Relaxed structures: amorphous SiO2/HfO2 with an oxide layer of 75% Ca and 25% Ta

Each slab has the added oxide between SiO2 below and HfO2 above. Learned potentials melted, quenched and relaxed it. DFT then relaxed only its middle, for up to 12 steps.

A slab (Ca6Hf24O107Si24Ta2), relaxed in r2SCAN:
163
Lattice="10.5 0 0 0 10.5 0 0 0 29" pbc="T T F"
O 4.412 6.795 5.277
O 7.144 5.593 5.378
O 6.762 8.245 5.416
O 9.366 8.758 5.425
O 7.743 0.365 5.611
O 1.712 7.989 5.607
O 1.966 5.513 5.813
Si 6.051 6.814 5.792
O 9.973 4.476 5.859
Si 2.872 6.86 5.997
Si 7.913 9.271 6.005
O 7.751 3.126 6.156
Si 8.308 4.665 6.182
Si 0.274 8.526 6.245
O 5.55 1.588 6.286
Si 7.18 1.645 6.486
Si 0.908 4.649 6.719
O 0.64 10.018 6.736
O 3.124 0.401 6.837
O 1.903 3.441 7.242
Si 4.538 0.977 7.404
O 5.881 6.712 7.404
O 10.245 7.582 7.444
O 8.402 5.485 7.579
O 3.268 7.054 7.575
Si 1.796 0.036 7.707
O 7.734 9.245 7.654
O 4.245 4.676 7.779
O 7.498 1.3 8.064
O 0.429 5.288 8.151
Si 4.544 6.226 8.162
Si 9.655 6.299 8.229
Si 3.195 3.532 8.254
O 5.365 10.351 8.255
O 4.045 2.17 8.362
O 1.057 1.199 8.602
Si 6.973 10.341 8.613
O 2.264 9.379 8.753
O 4.72 6.424 9.743
O 9.188 6.603 9.704
O 2.778 3.873 9.778
Si 0.557 1.296 10.138
O 9.455 1.208 10.155
O 7.238 10.334 10.201
Si 1.963 9.2 10.347
O 0.804 8.129 10.813
O 1.221 0.04 10.896
Ca 5.878 2.176 11.012
O 1.045 2.534 11.046
O 6.983 6.122 11.032
O 3.511 1.617 11.086
O 5.24 4.168 11.136
Si 5.4 5.723 11.054
Si 8.577 6.111 11.11
O 3.393 9.108 11.054
Si 8.445 0.48 11.206
Si 2.644 3.027 11.166
O 9.269 4.72 11.642
O 9.287 9.777 11.872
Si 10.184 8.441 11.983
O 9.081 7.268 12.106
O 7.763 1.497 12.196
Ta 3.921 0.017 12.36
O 4.67 6.465 12.368
O 2.661 3.699 12.621
O 5.22 1.208 12.923
O 5.121 9.109 13.14
Si 9.723 4.573 13.213
O 0.435 8.407 13.419
O 2.569 0.081 13.489
Si 5.224 7.543 13.457
O 0.383 5.709 13.573
Ca 1.491 2.006 13.698
O 6.774 7.13 13.733
O 10.16 3.213 13.928
O 8.368 5.002 14.022
Ca 2.989 5.393 14.208
Ca 6.679 1.893 14.415
Si 0.414 7.131 14.423
O 4.444 7.393 14.874
O 4.811 3.098 15.224
Ta 7.796 6.438 15.162
O 1.685 7.049 15.337
O 9.488 7.213 15.28
O 2.579 1.431 15.755
O 6.165 0.158 15.857
O 2.346 3.982 15.945
Si 3.489 2.788 16.008
Hf 5.072 9.061 16.057
Ca 9.714 3.547 16.26
O 6.759 7.697 16.305
O 8.284 1.793 16.363
O 7.713 5.04 16.475
O 3.388 9.516 17.049
Ca 1.832 7.654 17.503
Hf 2.184 0.644 17.599
Hf 7.286 0.75 17.6
O 3.582 2.622 17.672
O 0.41 5.429 17.702
O 0.76 9.755 17.8
O 0.813 2.359 17.855
O 3.071 5.865 17.929
O 5.76 9.341 18.007
O 6.253 2.452 18.083
Hf 2.071 4.205 18.118
O 5.713 5.947 18.1
Hf 7.041 4.384 18.296
O 8.434 9.014 18.284
Hf 6.987 7.658 18.356
O 8.897 3.781 18.791
O 8.786 0.87 19.062
O 8.125 6.164 19.056
O 3.356 0.676 19.276
Hf 10.005 5.749 19.424
Hf 10.027 9.565 19.352
Hf 10.1 2.307 19.506
Hf 4.705 2.39 19.498
Hf 4.295 6.009 19.518
O 3.333 7.842 19.547
Hf 4.458 9.472 19.576
O 3.402 4.087 19.714
O 0.272 7.633 19.745
O 0.695 0.653 20.033
O 5.817 0.666 20.017
O 0.726 4.136 19.97
O 5.947 4.13 20.014
O 5.876 7.739 20.04
O 4.702 2.414 21.645
O 9.955 2.412 21.621
O 4.701 5.913 21.644
O 9.954 5.911 21.621
O 4.7 9.412 21.645
O 9.954 9.412 21.621
O 1.983 2.405 21.831
O 7.228 2.415 21.829
O 1.982 5.907 21.828
O 7.228 5.912 21.829
O 1.983 9.408 21.831
O 7.226 9.413 21.831
Hf 0.869 0.657 22.109
Hf 6.113 0.664 22.126
Hf 0.869 4.157 22.106
Hf 6.113 4.162 22.127
Hf 0.868 7.658 22.107
Hf 6.113 7.662 22.127
Hf 3.449 2.406 23.228
Hf 8.706 2.412 23.209
Hf 3.448 5.907 23.226
Hf 8.706 5.911 23.209
Hf 3.449 9.406 23.228
Hf 8.704 9.411 23.209
O 2.3 0.656 23.649
O 4.744 0.66 23.601
O 7.557 0.665 23.644
O 9.996 0.661 23.577
O 2.301 4.157 23.644
O 4.744 4.16 23.602
O 7.559 4.164 23.645
O 9.999 4.159 23.577
O 2.301 7.656 23.645
O 4.744 7.658 23.602
O 7.559 7.661 23.643
O 9.998 7.662 23.576

A slab (Ca6Hf24O107Si24Ta2), relaxed in r2SCAN:
163
Lattice="10.5 0 0 0 10.5 0 0 0 29" pbc="T T F"
O 4.008 6.889 5.314
O 1.86 5.415 5.441
O 0.987 2.714 5.452
O 1.375 8.033 5.498
O 0.278 0.039 5.645
O 5.607 4.732 5.685
O 6.736 7.254 5.699
Si 2.464 6.873 5.911
O 9.162 8.438 5.852
O 5.872 1.86 6.035
Si 5.41 6.345 6.008
Si 0.933 4.253 6.074
O 9.908 4.815 6.179
Si 0.179 8.973 6.151
Si 1.073 1.298 6.304
O 6.916 9.828 6.298
O 2.594 0.757 6.525
Si 6.163 3.413 6.502
O 7.766 3.491 6.52
Si 7.649 8.38 6.49
Si 6.219 0.589 7.032
Si 8.824 4.387 7.32
O 2.664 7.051 7.531
O 1.383 4.031 7.603
O 5.21 6.527 7.607
O 4.829 0.07 7.728
O 0.377 8.959 7.75
O 0.527 1.597 7.834
Si 3.307 0.58 7.98
O 5.564 3.476 8.003
O 8.032 5.595 8
O 7.292 1.156 8.145
O 7.77 8.082 8.1
Si 3.836 6.4 8.458
O 3.392 2.081 8.603
Si 0.557 3.048 8.582
O 9.531 3.603 8.56
O 3.46 4.846 8.581
Si 4.21 3.451 8.866
O 2.446 10.055 8.942
Si 1.042 9.262 9.208
Si 7.743 8.372 9.668
Si 7.495 0.956 9.778
Ca 7.774 4.622 9.949
O 0.122 10.406 9.933
O 7.945 9.917 10.005
O 0.8 2.591 10.118
O 4.038 6.652 10.051
O 1.344 8.048 10.146
O 8.82 1.766 10.399
O 8.86 7.381 10.355
O 6.205 1.483 10.52
O 4.509 3.804 10.477
O 6.359 8.052 10.517
Si 10.371 1.301 10.659
Si 4.428 5.383 11.04
O 6.042 5.668 11.353
Ca 4.469 1.69 11.798
O 8.87 5.311 11.907
Si 9.195 6.983 11.907
Si 6.313 7.237 11.913
O 0.294 1.065 12.216
Ca 2.027 8.147 12.183
O 3.496 5.547 12.315
O 2.805 10.461 12.53
O 2.399 2.62 12.644
O 10.484 7.405 12.658
O 7.77 7.45 12.665
Si 1.781 1.124 12.9
O 5.316 7.45 13.137
O 10.389 3.89 13.374
Si 8.893 4.521 13.36
O 7.779 3.306 13.498
O 5.247 2.193 13.834
O 5.801 4.83 14.215
Hf 4.12 5.909 14.222
Si 6.314 3.283 14.33
Ta 1.395 3.367 14.394
O 1.632 1.372 14.546
O 2.995 7.642 14.534
O 8.661 5.449 14.644
O 2.781 4.554 14.857
Ca 7.136 7.066 14.886
Ca 3.881 1.059 15.426
O 6.633 2.959 15.897
O 0.525 3.267 15.967
O 5.063 6.785 15.97
O 5.033 9.679 15.994
Ca 8.874 3.718 16.168
Ta 3.585 8.377 16.155
O 2.311 9.783 16.406
O 2.446 7.348 17.416
O 9.702 0.797 17.516
O 7.232 8.146 17.468
O 4.494 1.474 17.6
O 7.178 4.834 17.652
O 9.744 5.151 17.658
O 7.036 1.113 17.799
O 4.673 4.667 17.782
O 10.318 8.193 17.779
Hf 0.749 10.11 17.829
Hf 6.067 2.975 17.918
Hf 6.056 9.869 17.934
Hf 5.92 6.418 17.966
O 4.67 8.238 17.987
O 1.679 1.544 18.074
O 1.721 4.383 18.133
Hf 0.788 6.333 18.138
Si 1.214 2.949 18.759
Hf 8.638 1.083 19.154
O 7.712 2.991 19.25
Hf 8.58 4.868 19.246
Hf 8.736 8.204 19.169
O 2.325 9.825 19.206
Hf 3.475 1.159 19.288
Hf 3.461 4.665 19.353
Hf 3.282 8.056 19.4
O 7.572 9.821 19.422
O 10.273 2.945 19.521
O 7.486 6.569 19.463
O 4.903 2.937 19.723
O 2.191 6.382 19.692
O 4.786 6.401 19.718
O 10.133 9.988 19.693
O 4.892 10.113 19.674
O 10.062 6.482 19.766
O 2.394 2.911 19.915
O 3.748 1.202 21.389
O 8.998 1.205 21.378
O 3.748 4.701 21.389
O 9.002 4.707 21.375
O 3.744 8.209 21.39
O 8.998 8.216 21.375
O 1.03 1.206 21.581
O 6.276 1.203 21.583
O 1.03 4.703 21.577
O 6.276 4.706 21.575
O 1.027 8.207 21.582
O 6.274 8.206 21.576
Hf 5.163 2.954 21.869
Hf 10.415 2.954 21.86
Hf 5.162 6.455 21.87
Hf 10.417 6.455 21.858
Hf 5.16 9.955 21.872
Hf 10.414 9.958 21.863
Hf 2.5 1.202 22.975
Hf 7.753 1.204 22.965
Hf 2.499 4.7 22.973
Hf 7.752 4.706 22.96
Hf 2.498 8.204 22.976
Hf 7.751 8.206 22.961
O 3.796 2.95 23.345
O 9.047 2.956 23.331
O 3.797 6.453 23.345
O 9.049 6.458 23.328
O 9.047 9.958 23.338
O 1.352 2.955 23.396
O 6.607 2.958 23.391
O 1.354 6.452 23.391
O 6.608 6.457 23.389
O 1.352 9.956 23.396
O 3.795 9.954 23.351
O 6.606 9.953 23.394

A slab (Ca6Hf24O107Si24Ta2), relaxed in r2SCAN:
163
Lattice="10.5 0 0 0 10.5 0 0 0 29" pbc="T T F"
O 7.545 0.778 5.246
O 10.329 0.141 5.362
O 1.851 8.677 5.474
O 4.796 1.503 5.59
O 2.276 0.732 5.74
O 2.401 5.958 5.692
O 6.737 3.185 5.758
Si 8.825 0.057 5.974
Si 6.364 1.635 6.003
O 4.416 7.71 5.975
O 8.548 8.969 5.969
Si 2.773 7.508 6.127
Si 1.202 10.078 6.067
O 2.776 3.269 6.25
O 6.147 5.694 6.17
Si 3.366 1.736 6.357
O 0.393 4.509 6.706
Si 2.027 4.667 6.66
Si 6.69 4.343 6.87
O 9.346 6.672 6.91
Si 5.548 6.995 6.931
Si 8.456 7.984 7.235
O 8.212 4.478 7.413
O 6.854 7.806 7.443
O 8.913 0.657 7.507
Si 9.656 5.201 7.521
O 6.475 1.238 7.585
O 2.497 7.604 7.727
O 0.888 9.844 7.658
O 3.584 1.217 7.872
O 5.593 3.934 8.013
O 2.55 5.073 8.148
O 4.798 6.534 8.292
O 9.142 8.653 8.54
Si 7.773 1.135 8.569
Si 3.217 6.475 8.638
Si 0.05 9.358 8.96
O 10.115 5.268 9.069
O 8.203 2.512 9.271
Si 3.907 1.039 9.414
Si 5.31 3.68 9.637
O 0.435 2.847 9.662
O 7.43 0.095 9.756
O 10.475 0.312 9.776
O 5.045 2.1 9.863
O 2.482 1.327 10.037
O 4.389 10.117 10.017
O 2.88 6.662 10.168
O 0.498 8.425 10.209
Si 0.936 1.477 10.349
Si 0.057 4.282 10.282
O 4.005 4.37 10.308
O 6.6 4.015 10.597
Si 7.943 3.098 10.763
O 1.364 4.765 11.126
Si 2.9 5.307 11.062
O 9.212 4.024 11.21
Si 7.57 0.162 11.38
Si 4.529 9.849 11.628
O 7.714 1.804 11.751
O 4.346 8.288 11.914
O 8.797 9.769 11.884
O 0.988 1.564 11.967
Ta 0.022 8.591 12.108
O 6.058 10.369 12.051
O 3.362 0.191 12.429
O 1.75 7.745 12.442
O 3.473 5.788 12.492
O 9.588 7.228 12.755
Si 3.278 7.433 12.83
Si 1.874 0.66 13.027
O 0.82 9.942 13.325
Ca 5.927 1.916 13.863
Ca 8.712 5.703 14.289
O 3.675 7.553 14.34
O 2.108 1.473 14.377
O 4.255 3.209 14.584
O 7.449 3.286 14.609
Ca 4.552 5.431 14.92
O 6.768 6.003 15.326
O 4.87 0.598 15.406
O 9.911 3.67 15.392
Ca 0.409 1.282 15.821
Si 8.465 3.075 15.82
O 10.133 6.689 15.835
Hf 3.483 2.05 15.915
Ca 2.661 8.331 16.108
O 8.676 1.512 16.231
Ca 0.985 4.971 16.319
O 9.983 9.741 16.548
O 2.94 6.033 16.593
O 2.248 0.129 16.878
O 5.063 4.466 17.032
O 2.051 3.068 17.1
O 7.978 3.811 17.246
Hf 6.706 5.537 17.205
O 7.274 9.892 17.25
Hf 9.756 7.902 17.262
Hf 5.39 10.45 17.251
O 4.41 8.751 17.402
O 4.681 1.924 17.605
O 7.844 7.356 17.606
Ta 8.791 0.318 17.863
O 1.223 8.115 17.956
O 0.098 1.463 18.199
Hf 3.648 5.214 18.239
O 5.367 6.529 18.519
O 1.28 5.146 18.646
Hf 1.396 10.28 18.608
O 7.716 1.421 18.895
Hf 1.214 3.021 19.086
O 4.895 0.004 19.249
O 7.512 5.277 19.225
O 9.754 9.717 19.157
Hf 7.956 3.308 19.378
O 9.737 7.089 19.368
Hf 4.497 8.238 19.364
O 2.394 1.309 19.492
Hf 4.42 1.915 19.594
Hf 1.256 6.967 19.609
Hf 7.738 7.144 19.589
O 3.208 6.597 19.664
O 3.111 3.694 19.761
O 2.554 9.037 19.948
O 6.051 3.286 19.997
O 9.874 3.609 19.964
O 6.371 8.586 20.039
O 1.026 2.456 21.631
O 4.527 2.456 21.629
O 8.03 2.458 21.627
O 1.019 7.707 21.624
O 4.528 7.706 21.624
O 8.038 7.708 21.624
O 1.025 4.982 21.82
O 4.526 4.981 21.821
O 8.027 4.984 21.816
O 1.026 10.235 21.818
O 4.528 10.231 21.82
O 8.029 10.234 21.815
Hf 2.774 3.867 22.114
Hf 6.277 3.868 22.111
Hf 9.775 3.865 22.112
Hf 2.775 9.12 22.107
Hf 6.28 9.119 22.106
Hf 9.778 9.116 22.109
Hf 1.026 1.201 23.213
Hf 4.528 1.203 23.211
Hf 8.029 1.201 23.209
Hf 1.024 6.455 23.208
Hf 4.527 6.454 23.207
Hf 8.029 6.454 23.207
O 2.777 0.055 23.635
O 6.278 0.054 23.634
O 9.777 0.05 23.637
O 2.777 2.496 23.587
O 6.279 2.495 23.582
O 9.773 2.493 23.585
O 2.775 5.307 23.636
O 6.277 5.306 23.634
O 9.774 5.302 23.636
O 2.773 7.747 23.575
O 6.28 7.746 23.576
O 9.778 7.745 23.587

A slab (Ca6Hf24O107Si24Ta2), relaxed in r2SCAN:
163
Lattice="10.5 0 0 0 10.5 0 0 0 29" pbc="T T F"
O 6.318 6.711 5.349
O 3.939 5.173 5.372
O 8.316 8.392 5.528
O 1.421 1.264 5.603
O 9.181 1.003 5.669
O 1.202 4.577 5.667
O 3.978 0.631 5.804
O 5.67 9.144 5.836
O 0.269 9.429 5.804
O 8.992 4.563 5.865
O 10.44 6.802 5.875
O 6.534 1.057 6.028
Si 5.37 5.598 6.041
Si 6.825 8.054 6.11
Si 0.126 0.5 6.186
O 6.305 4.277 6.197
Si 9.786 8.22 6.234
Si 2.709 4.539 6.26
Si 10.389 5.257 6.348
Si 5.329 0.082 6.478
Si 2.78 1.459 6.472
O 3.137 3.019 6.557
Si 7.97 1.132 6.75
Si 7.769 4.099 6.855
O 8.038 2.604 7.386
O 4.993 6.322 7.441
O 2.613 5.385 7.644
O 7.034 8.044 7.739
O 0.086 0.824 7.799
O 9.595 8.329 7.849
O 8.042 10.459 7.862
O 2.591 0.856 7.973
O 10.423 5.112 7.983
O 5.168 0.045 8.101
O 7.86 4.992 8.205
Si 8.206 8.943 8.428
Si 3.793 6.082 8.484
Si 1.27 0.757 8.9
O 3.155 7.577 8.862
Si 9.235 4.966 9.075
Si 4.971 0.309 9.644
O 1.421 9.736 9.559
O 4.404 1.806 9.912
O 4.38 5.48 9.857
O 1.152 1.864 10.041
Si 2.704 8.679 9.982
O 8.166 8.865 10.027
O 9.281 3.654 10.057
O 9.153 6.232 10.104
O 3.98 9.685 10.249
O 6.468 0.311 10.264
Si 7.312 9.739 11.126
O 6.695 6.1 11.175
Si 5.207 5.427 11.277
O 2.14 7.99 11.299
Si 4.445 2.463 11.382
O 5.372 3.794 11.499
Si 8.294 6.265 11.53
Si 1.455 2.196 11.612
Ca 0.048 8.812 11.572
Si 9.317 3.543 11.699
O 2.906 2.91 11.781
O 8.567 10.381 11.952
O 0.369 3.278 12.108
O 6.295 9.105 12.154
O 8.759 4.912 12.319
O 1.298 0.784 12.383
O 8.435 2.374 12.375
O 8.803 7.513 12.388
O 4.947 1.502 12.533
O 4.395 5.886 12.578
Si 8.493 0.977 13.189
O 3.256 9.89 13.309
Ca 3.134 7.603 13.428
Hf 5.214 10.176 13.515
Si 1.758 10.389 13.713
O 0.864 9.036 13.778
Ca 4.548 3.966 13.909
O 7.116 0.73 14.084
O 9.649 0.614 14.174
Ca 8.843 8.346 14.522
O 5.211 8.474 14.522
O 1.915 0.837 15.044
O 6.425 3.442 14.996
O 4.928 0.752 15.249
O 3.322 3.175 15.552
Ta 6.541 1.852 15.775
O 3.078 7.46 15.761
Ca 10.332 1.005 16.185
O 9.965 7.51 16.186
O 7.166 7.569 16.203
Ta 3.365 1.432 16.347
Hf 5.152 7.819 16.393
O 8.093 1.713 16.797
Hf 1.387 7.83 16.779
O 3.195 10.105 17.105
O 5.244 2.018 17.244
O 0.391 9.663 17.242
O 4.919 6.041 17.405
Ca 3.013 4.51 17.562
O 1.325 5.997 17.554
Hf 8.528 7.29 17.676
O 10.444 2.391 17.852
O 5.42 9.15 17.913
O 2.758 2.17 17.965
O 9.118 5.483 17.994
O 8.488 9.277 18.48
Hf 8.601 2.346 18.814
O 1.848 8.237 18.753
O 7.008 3.557 18.913
Hf 3.377 9.509 18.986
Hf 0.212 5.511 19.183
O 7.039 7.272 19.21
Hf 0.113 9.464 19.184
O 7.101 0.95 19.347
Hf 5.497 2.332 19.283
Hf 5.527 5.984 19.305
Hf 1.161 2.231 19.395
O 1.728 4.135 19.41
Hf 6.729 9.433 19.392
O 1.822 0.236 19.532
O 9.944 7.477 19.63
O 4.546 4.119 19.709
O 4.568 0.479 19.82
O 9.773 0.796 19.799
O 4.376 7.561 19.805
O 9.686 3.782 19.869
O 0.486 2.284 21.424
O 5.737 2.285 21.426
O 0.487 5.794 21.422
O 5.737 5.79 21.426
O 0.488 9.292 21.423
O 5.737 9.291 21.425
O 3.209 2.295 21.619
O 8.459 2.296 21.619
O 3.209 5.794 21.62
O 8.458 5.794 21.618
O 3.209 9.293 21.619
O 8.46 9.293 21.619
Hf 4.325 0.544 21.909
Hf 9.575 0.544 21.907
Hf 4.324 4.045 21.912
Hf 9.572 4.046 21.909
Hf 4.324 7.545 21.909
Hf 9.575 7.544 21.907
Hf 1.739 2.291 23.008
Hf 6.989 2.292 23.01
Hf 1.738 5.793 23.008
Hf 6.989 5.793 23.01
Hf 1.738 9.292 23.008
Hf 6.99 9.292 23.009
O 0.445 0.544 23.38
O 2.886 0.543 23.432
O 5.696 0.544 23.381
O 8.137 0.543 23.432
O 0.446 4.045 23.378
O 2.886 4.043 23.436
O 5.696 4.043 23.383
O 8.137 4.045 23.436
O 0.445 7.545 23.38
O 2.886 7.543 23.433
O 5.696 7.547 23.382
O 8.138 7.542 23.434

A slab (Ca6Hf24O107Si24Ta2), relaxed in r2SCAN:
163
Lattice="10.5 0 0 0 10.5 0 0 0 29" pbc="T T F"
O 1.486 5.811 5.188
O 2.027 2.975 5.444
O 1.448 0.438 5.482
O 0.643 8.482 5.545
O 9.312 0.175 5.863
O 3.98 1.221 5.859
O 10.128 4.132 5.941
Si 1.259 4.335 5.902
O 6.756 0.891 6.025
Si 1.515 7.2 6.097
O 5.111 9.277 6.106
Si 0.287 9.986 6.104
Si 2.407 1.551 6.178
O 3.102 7.544 6.311
Si 5.26 0.381 6.43
Si 8.188 0.898 6.837
Si 4.492 8.036 6.989
O 7.865 5.227 7.118
O 8.543 2.497 7.164
Si 9.067 4.085 7.196
O 5.612 6.841 7.185
O 1.867 4.511 7.405
O 0.76 6.857 7.503
O 0.387 9.993 7.727
O 2.063 1.444 7.808
O 5.217 0.581 8.031
Si 6.961 6.324 7.983
O 8.077 10.421 8.182
Si 0.943 5.465 8.325
O 10.018 4.666 8.447
O 7.754 7.709 8.416
O 4.125 8.691 8.446
Si 0.948 0.635 8.728
Si 7.73 9.166 9.138
Si 4.861 9.972 9.139
O 10.399 1.804 9.216
O 6.375 5.424 9.193
O 7.983 3.343 9.737
O 1.629 5.752 9.749
O 6.254 9.39 9.762
O 1.463 10.221 9.999
O 4.128 0.251 10.314
Si 9.224 2.365 10.255
Si 6.964 4.466 10.349
O 8.833 9.002 10.294
O 8.629 1.144 11.021
O 5.743 3.895 11.244
O 7.875 5.476 11.216
Si 2.099 6.101 11.255
O 10.036 3.324 11.389
O 2.064 7.79 11.384
Si 1.619 9.415 11.419
O 3.417 5.178 11.633
Si 3.99 0.735 11.845
O 3.728 2.352 11.916
Si 9.098 8.974 11.863
Si 4.381 3.887 12.175
O 0.122 9.573 12.153
O 0.954 5.504 12.257
O 9.204 7.436 12.334
O 2.676 10.318 12.31
Si 10.492 4.266 12.618
Si 8.241 6.179 12.592
O 5.304 0.306 12.713
O 7.978 9.728 12.779
Ca 9.514 1.26 12.973
O 9.185 5.021 13.351
Si 6.738 0.093 13.527
O 6.97 6.553 13.475
O 0.642 3.24 13.69
O 4.695 4.003 13.745
O 7.395 1.511 13.872
O 6.314 9.692 14.836
Ca 7.149 3.595 14.879
O 10.383 1.06 14.982
O 4.448 7.512 15.071
Hf 6.747 7.544 15.202
Si 0.302 2.592 15.252
O 8.614 7.995 15.376
Ca 3.438 4.196 15.626
O 9.534 3.496 15.674
Ca 9.861 5.822 15.712
O 1.741 2.645 16.042
O 1.827 5.954 16.019
Ca 4.8 0.516 16.105
O 7.204 5.734 16.093
Ca 9.886 9.764 16.117
Ta 3.014 7.534 16.212
O 1.701 8.969 16.171
O 6.003 2.489 16.456
O 3.748 6.304 17.549
O 6.238 7.771 17.639
O 3.77 8.689 17.644
O 8.382 0.362 17.838
O 0.616 0.576 17.861
O 3.242 0.725 17.898
O 9.645 5.877 17.909
O 5.908 0.281 18.007
O 0.661 3.936 17.998
O 3.265 3.855 17.988
Hf 7.112 2.137 18.073
Hf 7.55 6.033 18.072
Hf 1.81 2.279 18.245
O 7.92 3.976 18.156
O 8.602 8.018 18.203
Hf 1.847 5.534 18.302
O 1.353 7.497 18.328
Hf 1.884 9.495 18.278
Ta 7.161 9.316 18.544
O 5.753 5.666 19.208
Hf 4.541 7.418 19.18
O 5.633 2.393 19.407
Hf 9.668 4.103 19.432
Hf 4.459 0.527 19.534
Hf 9.759 0.608 19.524
Hf 10.068 7.332 19.541
Hf 4.507 4.071 19.575
O 0.293 9.312 19.65
O 0.395 2.283 19.751
O 5.674 9.096 19.773
O 8.365 2.191 19.894
O 3.232 5.795 19.94
O 3.142 2.244 19.982
O 0.581 5.603 19.963
O 8.426 5.874 20.029
O 3.104 9.429 19.955
O 8.209 9.61 20.07
O 4.29 0.551 21.634
O 9.537 0.561 21.622
O 4.294 4.054 21.631
O 9.539 4.058 21.625
O 4.294 7.546 21.637
O 9.541 7.555 21.626
O 1.763 0.546 21.818
O 7.01 0.561 21.826
O 1.764 4.046 21.82
O 7.012 4.063 21.831
O 1.768 7.545 21.825
O 7.012 7.558 21.829
Hf 2.88 2.298 22.111
Hf 8.125 2.311 22.11
Hf 2.882 5.794 22.115
Hf 8.127 5.81 22.115
Hf 2.88 9.297 22.116
Hf 8.125 9.31 22.109
Hf 0.29 0.549 23.206
Hf 5.541 0.556 23.219
Hf 0.291 4.047 23.209
Hf 5.541 4.056 23.221
Hf 0.292 7.547 23.21
Hf 5.543 7.554 23.224
O 1.439 2.295 23.633
O 4.247 2.306 23.588
O 6.69 2.308 23.641
O 9.498 2.306 23.582
O 1.436 5.794 23.634
O 4.244 5.798 23.597
O 6.689 5.81 23.647
O 9.495 5.805 23.588
O 1.435 9.296 23.633
O 4.244 9.303 23.595
O 6.687 9.308 23.639
O 9.494 9.31 23.58

A slab (Ca6Hf24O107Si24Ta2), relaxed in r2SCAN:
163
Lattice="10.5 0 0 0 10.5 0 0 0 29" pbc="T T F"
O 3.78 10.468 5.216
O 1.109 0.936 5.295
O 9.047 0.356 5.505
O 6.567 9.819 5.475
O 8.426 7.992 5.633
Si 2.573 0.771 5.975
Si 8.095 9.594 6.007
Si 10.237 1.318 6.13
O 10.096 2.97 6.14
O 6.473 6.124 6.131
Si 5.128 10.182 6.14
O 3.135 2.263 6.314
O 8.878 5.301 6.379
Si 7.968 6.648 6.489
O 5.051 3.951 6.659
O 5.435 1.147 6.822
O 4.681 8.892 7.025
Si 4.541 2.48 7.11
Si 9.962 4.317 7.102
Si 5.628 5.337 7.282
O 0.673 5.413 7.381
O 2.347 10.496 7.411
O 8.275 9.634 7.62
O 10.433 0.871 7.684
O 2.32 7.533 7.8
O 4.578 6.407 7.89
Si 3.906 7.888 8.039
O 7.896 7.128 8.058
Si 0.96 6.769 8.275
O 10.276 7.886 8.263
Si 1.273 0.52 8.515
O 9.624 3.639 8.549
O 6.603 4.826 8.481
Si 8.754 8.41 8.571
O 4.354 2.448 8.716
O 1.933 1.771 9.333
O 4.292 8.418 9.522
O 0.838 9.979 9.671
Si 3.201 2.634 9.835
O 1.179 6.266 9.812
Si 6.703 5.155 10.05
Si 9.159 3.626 10.091
O 2.693 4.139 10.108
O 8.38 8.666 10.094
O 8.244 2.308 10.403
O 6.146 6.633 10.352
O 8.261 4.936 10.46
Si 4.785 7.433 10.709
O 5.753 4.071 10.775
Si 2.217 5.524 10.818
O 3.56 6.433 10.998
O 10.446 3.498 11.081
O 3.937 2.16 11.245
Si 0.902 9.972 11.309
Si 8.553 9.088 11.646
O 7.971 0.078 11.792
O 0.656 1.014 11.828
Si 7.907 1.663 11.866
Si 5.212 3.022 11.851
O 10.157 9.076 11.906
O 2.3 9.539 11.883
O 5.081 8.227 12.09
O 6.408 2.049 12.323
Si 0.098 2.451 12.33
O 1.659 5.502 12.321
O 7.682 8.184 12.658
O 9.064 2.219 12.896
O 4.631 3.829 13.109
O 6.217 6.1 13.205
Si 6.212 7.735 13.211
Ca 2.601 7.775 13.263
Ca 2.677 0.808 13.532
O 1.157 2.882 13.452
Si 5.177 5.115 14
O 3.826 5.966 14.229
Hf 1.738 4.807 14.265
O 5.631 8.332 14.586
O 2.228 9.472 14.601
O 10.437 4.619 15.139
O 1.459 6.639 15.106
O 6.005 4.435 15.201
O 4.516 0.891 15.377
O 9.012 7.82 15.382
O 2.881 4.053 15.714
O 10.135 0.166 15.803
O 1.974 1.409 15.899
Ca 10.254 2.471 15.891
O 7.272 10.138 15.926
Hf 5.319 9.723 16.046
Hf 10.191 6.344 16.156
Ta 8.915 9.376 16.386
Hf 1.636 9.961 16.357
Hf 3.654 2.416 16.463
Ca 3.445 6.495 16.463
O 8.299 5.638 16.828
Ta 6.86 4.414 16.979
O 3.362 8.87 16.951
O 8.236 2.975 17.156
O 0.338 8.547 17.183
O 5.529 5.948 17.33
O 5.467 2.881 17.377
O 0.288 5.808 17.969
O 5.456 9.582 18.003
O 0.193 2.24 18.078
O 8.703 9.257 18.266
O 3.259 2.103 18.379
O 3.185 5.786 18.539
O 1.832 10.389 18.667
O 6.826 4.558 18.934
Hf 8.845 2.29 18.993
Hf 3.604 9.201 19.011
Ca 8.703 5.778 19.156
O 7.072 1.389 19.263
Hf 5.236 2.195 19.317
Hf 5.031 5.721 19.257
Hf 0.197 9.139 19.271
Hf 1.506 2.079 19.492
Hf 1.467 5.891 19.539
O 1.961 7.957 19.504
Ca 6.955 9.688 19.631
O 1.733 3.942 19.826
O 9.886 0.562 19.91
O 4.695 7.631 19.9
O 4.406 0.41 19.97
O 4.531 3.925 20.018
O 9.414 3.875 19.966
O 9.855 7.458 19.991
O 0.574 2.243 21.567
O 5.827 2.244 21.573
O 0.577 5.739 21.565
O 5.827 5.745 21.573
O 0.576 9.241 21.567
O 5.83 9.24 21.571
O 3.302 2.246 21.769
O 8.547 2.244 21.761
O 3.3 5.747 21.767
O 8.55 5.747 21.76
O 3.299 9.248 21.769
O 8.551 9.244 21.761
Hf 9.665 0.496 22.049
Hf 9.664 3.995 22.047
Hf 9.666 7.495 22.048
Hf 4.415 0.496 22.06
Hf 4.416 3.998 22.058
Hf 4.414 7.498 22.059
Hf 1.828 2.245 23.153
Hf 7.081 2.243 23.155
Hf 1.828 5.743 23.153
Hf 7.083 5.745 23.154
Hf 1.826 9.244 23.155
Hf 7.083 9.242 23.155
O 0.535 0.495 23.522
O 5.789 0.494 23.53
O 0.534 3.996 23.521
O 5.788 3.998 23.53
O 0.534 7.495 23.522
O 5.788 7.5 23.529
O 2.975 0.496 23.584
O 8.231 0.494 23.576
O 2.976 3.995 23.581
O 8.229 3.995 23.573
O 2.974 7.495 23.582
O 8.231 7.493 23.578
